Relaxed structures: P4/nmm LaSF(001) on F-43m GaP(100)

2 cells of LaSF(001) on 2 of GaP(100), with [1-10] along [001]; the film is strained by −4.9% and −4.9% in the plane and +5.3% along its normal. The learned potential PET-MAD placed the film on the substrate, for up to three pairs of terminations. DFT then relaxed up to 6 Å on each side of the interface, with the rest of the substrate held and the rest of the film rigid, and the same atoms of each slab alone.

The interface (12 F, 14 Ga, 12 La, 14 P and 12 S atoms), relaxed in r2SCAN+rVV10:
64
Lattice="3.8427 3.8427 0 -3.8427 3.8427 0 0 0 53.76" pbc="T T F"
Ga 1.922 1.923 7.431
P -1.916 3.591 7.561
P 1.925 4.096 7.561
Ga -3.838 3.842 9.008
Ga 0.003 3.841 9.009
P 0.007 1.92 10.393
P -0.002 5.763 10.392
Ga -1.92 1.922 11.74
Ga -1.917 5.763 11.748
P -1.921 3.843 13.101
P 1.921 3.843 13.101
Ga 0 0 14.46
Ga 0 3.843 14.46
P 0 1.921 15.818
P 0 5.764 15.818
Ga -1.921 1.921 17.177
Ga 1.921 1.921 17.177
P -1.921 3.843 18.535
P 1.921 3.843 18.535
Ga 0 3.841 19.89
Ga 0 7.684 19.908
P 0 1.933 21.256
P 0 5.748 21.255
Ga -1.921 5.761 22.634
Ga 1.921 5.761 22.634
P -2.174 3.84 24.026
P 2.174 3.84 24.026
Ga 0 3.841 24.498
S 0.001 2.004 26.354
S 0.001 5.68 26.354
La -1.949 3.842 27.32
La 1.951 3.842 27.32
F -1.92 1.92 28.981
F -3.841 3.842 28.969
F 0.001 3.842 29.003
F -1.92 5.763 28.981
La 0.001 1.927 30.657
La 0.001 5.757 30.658
S -1.92 3.842 31.588
S 1.923 3.842 31.588
S 0 1.922 33.7
S 0 5.764 33.7
La -1.921 3.843 34.633
La 1.921 3.843 34.633
F -1.92 1.922 36.297
F 1.923 1.922 36.297
F -3.842 3.842 36.295
F 0 3.842 36.295
La 0.001 1.92 37.961
La 0.001 5.763 37.961
S -1.92 3.842 38.891
S 1.923 3.842 38.891
S 0 1.922 41.002
S 0 5.764 41.002
La -1.921 3.841 41.934
La 1.922 3.841 41.934
F -1.918 1.92 43.609
F -3.839 3.84 43.607
F 0.004 3.84 43.607
F -1.918 5.763 43.609
La 0.001 1.92 45.293
La 0.001 5.762 45.293
S -1.919 3.845 46.304
S 1.923 3.845 46.304

The strained slab of P4/nmm LaSF(001) alone (12 F, 12 La and 12 S atoms), relaxed in r2SCAN+rVV10:
36
Lattice="3.8427 3.8427 0 -3.8427 3.8427 0 0 0 33.6" pbc="T T F"
S 0.003 1.924 6.806
S 0.003 5.767 6.806
La -1.919 3.845 7.822
La 1.924 3.845 7.822
F 0.003 0.003 9.488
F -1.918 1.923 9.488
F 0.003 3.846 9.488
F -1.918 5.766 9.488
La 0.003 1.924 11.156
La 0.003 5.767 11.156
S -1.919 3.845 12.093
S 1.924 3.845 12.093
S 0.001 1.925 14.205
S 0.001 5.767 14.205
La -1.92 3.846 15.137
La 1.922 3.846 15.137
F 0.001 0.002 16.799
F -1.919 1.925 16.802
F 1.924 1.925 16.802
F 0.001 3.845 16.799
La 0.002 1.923 18.465
La 0.002 5.766 18.465
S -1.919 3.845 19.395
S 1.924 3.845 19.395
S 0.001 1.925 21.507
S 0.001 5.767 21.507
La -1.92 3.844 22.438
La 1.923 3.844 22.438
F -1.917 1.923 24.114
F -3.838 3.843 24.112
F 0.005 3.843 24.112
F -1.917 5.766 24.114
La 0.002 1.923 25.797
La 0.002 5.765 25.797
S -1.918 3.848 26.808
S 1.925 3.848 26.808

The interface (12 F, 14 Ga, 12 La, 14 P and 12 S atoms), relaxed in r2SCAN+rVV10:
64
Lattice="3.8427 3.8427 0 -3.8427 3.8427 0 0 0 56" pbc="T T F"
P -1.919 3.831 7.121
Ga -3.376 3.841 8.814
Ga -0.467 3.842 8.819
P 0.002 1.92 10.096
P 0 5.765 10.096
Ga 1.923 1.947 11.476
Ga 1.922 5.737 11.475
P -1.922 3.842 12.819
P 1.921 3.842 12.846
Ga 0 0 14.185
Ga 0 3.843 14.185
P 0 1.921 15.543
P 0 5.764 15.543
Ga -1.921 1.921 16.902
Ga 1.921 1.921 16.902
P -1.921 3.843 18.261
P 1.921 3.843 18.261
Ga 0 0 19.619
Ga 0 3.843 19.619
P -0.023 1.921 20.988
P 0.025 5.764 20.974
Ga -1.908 5.762 22.289
Ga 1.903 5.762 22.399
P 1.974 3.781 23.721
P -1.867 3.899 23.721
Ga 0.061 0.418 25.019
Ga 0.061 3.417 25.021
P -0.699 1.917 26.512
S -1.892 3.848 28.862
S 1.952 3.814 28.86
La 0.033 1.909 29.808
La 0.035 5.752 29.907
F -1.88 1.908 31.524
F -3.803 3.834 31.528
F 0.04 3.826 31.527
F -1.886 5.751 31.532
La -1.88 3.83 33.195
La 1.963 3.829 33.193
S 0.042 1.908 34.134
S 0.042 5.75 34.134
S -1.88 3.83 36.246
S 1.963 3.83 36.246
La 0.041 1.909 37.179
La 0.041 5.751 37.179
F -1.88 1.907 38.841
F -3.8 3.831 38.843
F 0.043 3.831 38.843
F -1.88 5.75 38.841
La -1.879 3.828 40.507
La 1.963 3.828 40.507
S 0.042 1.908 41.437
S 0.042 5.75 41.437
S -1.88 3.83 43.548
S 1.963 3.83 43.548
La 0.042 1.907 44.48
La 0.042 5.75 44.48
F -1.876 1.906 46.153
F -3.798 3.829 46.155
F 0.045 3.829 46.155
F -1.876 5.749 46.153
La -1.879 3.828 47.839
La 1.964 3.828 47.839
S 0.043 1.911 48.85
S 0.043 5.753 48.85
